Relaxed surfaces of GeSiZn2As4 (I-42m)

Miller indices refer to the conventional cell with roughly a = 5.6 Å, c = 11.2 Å. A slab's termination, or an adsorbate's site, needn't be the most stable one. Unless it was free, the lattice is the bulk crystal's, which may come from another functional.

A (001) slab (12 As, 3 Ge, 3 Si and 6 Zn atoms), relaxed in r2SCAN+rVV10:
24
Lattice="5.5432 0 0 0 5.5432 0 0 0 30.9086" pbc="T T F"
Zn 0 2.772 7.995
As 1.564 1.12 8.298
As 3.979 4.424 8.298
Si 0 0 9.779
Ge 2.772 2.772 9.784
As 4.21 1.363 11.224
As 1.333 4.181 11.224
Zn 2.772 0 12.603
Zn 0 2.772 12.645
As 1.426 1.417 14.03
As 4.117 4.126 14.03
Ge 0 0 15.454
Si 2.772 2.772 15.454
As 4.117 1.417 16.879
As 1.426 4.126 16.879
Zn 2.772 0 18.306
Zn 0 2.772 18.263
As 1.333 1.363 19.684
As 4.21 4.181 19.684
Si 0 0 21.13
Ge 2.772 2.772 21.125
As 3.979 1.12 22.611
As 1.564 4.424 22.611
Zn 0 2.772 22.914

A (001) slab (12 As, 3 Ge, 3 Si and 6 Zn atoms), relaxed in r2SCAN+rVV10 with the first 8 atoms held:
24
Lattice="5.5432 0 0 0 5.5432 0 0 0 29.4837" pbc="T T F"
As 4.121 1.423 12.626
As 1.423 4.121 12.626
Zn 2.772 0 14.029
Zn 0 2.772 14.029
As 1.349 1.349 15.432
As 4.194 4.194 15.432
Si 0 0 16.857
Ge 2.772 2.772 16.857
As 4.736 0.807 7.093
As 0.807 4.736 7.093
Zn 2.772 0 8.278
Zn 0 2.772 8.278
As 1.47 1.47 9.749
As 4.073 4.073 9.749
Ge 0 0 11.151
Si 2.772 2.772 11.23
As 4.193 1.35 18.283
As 1.35 4.193 18.283
Zn 2.772 0 19.674
Zn 0 2.772 19.674
As 1.403 1.403 21.107
As 4.14 4.14 21.107
Si 2.772 2.772 22.493
Ge 0 0 22.655

A (102) slab (24 As, 6 Ge, 6 Si and 12 Zn atoms), relaxed in r2SCAN+rVV10:
48
Lattice="5.5432 0 0 0 15.8392 0 0 0 23.9055" pbc="T T F"
As 1.329 1.981 6.653
As 1.293 9.846 6.683
As 1.541 6.098 6.85
As 1.608 13.964 6.888
Zn 0.333 4.052 7.386
Zn 0.34 11.945 7.391
Ge 0.284 0.07 7.496
Si 0.305 7.984 7.504
Zn 2.596 2.035 8.786
Zn 2.609 9.959 8.782
As 4.048 11.935 8.935
As 4.108 3.955 8.998
Ge 2.711 5.962 9.009
As 4.071 8.017 8.999
Si 2.706 13.885 8.988
As 3.995 0.051 9.063
As 1.308 2.104 10.884
As 1.38 9.972 10.92
As 1.317 13.963 10.935
Zn 5.48 0.124 11.004
Si 5.444 4.013 10.99
As 1.233 5.995 10.994
Zn 5.476 8.046 11.004
Ge 5.45 11.935 10.981
Ge 2.679 2.124 12.925
Zn 2.704 6.013 12.901
As 4.005 8.065 12.912
Si 2.672 10.046 12.916
Zn 2.708 13.935 12.901
As 4.088 0.096 12.97
As 4.151 4.087 12.985
As 4.079 11.955 13.022
As 1.223 14.008 14.843
Si 5.478 0.174 14.917
As 1.299 6.042 14.907
Ge 5.483 8.097 14.896
As 1.337 10.104 14.907
As 1.276 2.124 14.97
Zn 5.381 4.1 15.124
Zn 5.368 12.024 15.119
Si 3.077 6.075 16.401
Ge 3.055 13.989 16.409
Zn 3.112 2.114 16.514
Zn 3.105 10.007 16.52
As 4.38 0.095 17.017
As 4.312 7.961 17.055
As 4.065 4.213 17.222
As 4.101 12.078 17.252

A (114) slab (20 As, 5 Ge, 5 Si and 10 Zn atoms), relaxed in r2SCAN+rVV10 with the first 16 atoms held:
40
Lattice="7.8393 0 0 3.9197 9.6668 0 0 0 24.3088" pbc="T T F"
Zn 1.96 0.065 10.45
Zn 5.879 0.065 10.45
As 5.827 7.322 10.458
As 9.851 7.322 10.458
As 3.92 0.844 11.618
As 7.839 0.929 11.557
Ge 3.92 3.31 11.596
Si 7.839 3.31 11.596
Zn 5.879 6.554 12.743
Zn 9.799 6.554 12.743
As 1.908 4.143 12.752
As 5.932 4.143 12.752
Si 3.92 0.131 13.89
Ge 7.839 0.131 13.89
As 3.92 7.332 13.911
As 7.839 7.417 13.85
Ge 3.866 9.513 6.512
As 3.21 7.052 6.959
As 8.524 7.2 6.972
Si 8.069 9.439 7.525
As 2.015 0.571 7.979
As 6.064 0.89 8.046
Zn 2.026 2.909 8.462
Zn 5.872 3.184 8.528
As 3.883 4.157 9.239
Si 3.836 6.545 9.236
As 7.918 4.023 9.303
Ge 7.902 6.489 9.308
As 2.019 1.111 14.985
As 5.822 1.109 14.983
Zn 1.965 3.613 15.126
Zn 5.883 3.609 15.131
Si 3.929 6.473 16.211
Ge 7.835 6.466 16.222
As 7.844 4.103 16.41
As 3.924 4.18 16.38
Zn 5.888 9.147 16.641
Zn 9.797 9.147 16.639
As 5.824 7.082 17.622
As 9.86 7.079 17.609

A (103) slab (16 As, 4 Ge, 4 Si and 8 Zn atoms), relaxed in r2SCAN+rVV10 with the first 12 atoms held:
32
Lattice="5.5432 0 0 -2.7716 10.0563 0 0 0 26.0513" pbc="T T F"
Ge 2.772 0.89 10.867
As 4.194 2.868 11.245
Zn 2.772 4.772 11.647
As -1.423 6.738 12.007
Si 2.772 8.654 12.426
As 1.349 0.515 12.846
Zn 0 2.48 13.206
As 1.423 4.385 13.607
Ge 0 6.363 13.985
As 1.423 8.341 14.363
Zn 2.772 0.189 14.765
As 4.121 2.154 15.124
As -0.918 3.7 7.187
Zn 2.945 2.228 7.689
Ge 2.898 5.478 7.721
As -1.221 7.414 7.74
Zn 3.034 9.024 8.819
As 1.264 1.224 8.929
Si 0.015 3.246 9.325
As 1.378 5.128 9.713
Zn -0.154 7.027 9.922
As 1.353 8.922 10.501
Si 2.769 4.042 15.575
As -1.414 5.96 16.002
Zn 2.641 7.872 16.442
As -1.521 9.867 16.67
Ge 0.003 1.903 17.106
Zn 0.418 5.828 17.584
As 1.668 3.663 17.661
Si 0.313 9.702 18.047
As 1.4 7.775 18.592
As 3.875 1.661 18.883
